Computed properties of Ru4CuAl3 (R-3m)

This crystal was built from Rh4CuAl3 (R-3m; itself a constructed crystal) by replacing Rh by Ru.

VASP relaxed the cell in r2SCAN, with PBE PAW potentials (Al, Cu, Ru_pv), a 500 eV cutoff, Gaussian smearing of 0.1 eV. That geometry also served for RPA@r2SCAN (VASP). A copy was also relaxed with PBEsol (VASP) and the machine-learned potential SevenNet-l3i5.

Computing times, on virtual CPUs of a shared Intel Xeon server
Method | k-points | One run
r2SCAN (VASP) | 11×11×11 | not given
r2SCAN (GPAW) | 11×11×11 | 16 min on 8 CPUs
PBEsol (VASP) | 11×11×11 | not given
LAK (VASP) | 11×11×11 | not given
TASK (VASP) | 11×11×11 | not given
RPA@r2SCAN (VASP) | n/a | not given
SevenNet-l3i5 | n/a | under 1 s on 1 CPU
One run is the wall time to compute the 8-atom cell from scratch, at fixed geometry with those k-points, plus any analysis of its bands, orbitals and charges, which differs between methods. The RPA's time for a cell covers about twenty starts of its program, on the primitive cell and several k-meshes, which count as one run.

The RPA's numerical error is about 5 meV per atom in a crystal with a clear gap and 15 in one without, or at times three times that, so it doesn't resolve smaller differences. The density of states is a broadened average over interpolated bands, and can be 20% or more from the value at the Fermi level itself.

The crystal is trigonal (R-3m). Its primitive cell in extended XYZ format, in Å:
8
Lattice="0 0 -4.2032 -3.6401 0 -2.1016 1.2134 6.8631 2.1016" pbc="T T T"
Al -1.213 3.432 -2.102
Al 0 5.126 0
Al -2.427 1.737 -4.203
Cu 0 0 0
Ru 0 2.545 0
Ru -2.427 4.318 -4.203
Ru -1.213 0.824 -2.102
Ru -1.213 6.039 -2.102

Method | Formation energy (eV/atom) | Volume per atom (Å³) | Bulk modulus (GPa) | Density of states at E_F (states/eV per atom)
r2SCAN | −0.417 | 13.13 | n/a | 0.96
PBEsol | −0.347 | 13.01 | n/a | 1.00
RPA@r2SCAN | −0.351 | n/a | n/a | n/a
SevenNet-l3i5 | −0.397 | 13.48 | 210 | n/a

It has no band gap in r2SCAN, and the states at the Fermi level are mainly Ru d.

At 0 K, SevenNet-l3i5 finds no imaginary vibration in a supercell of 32 atoms.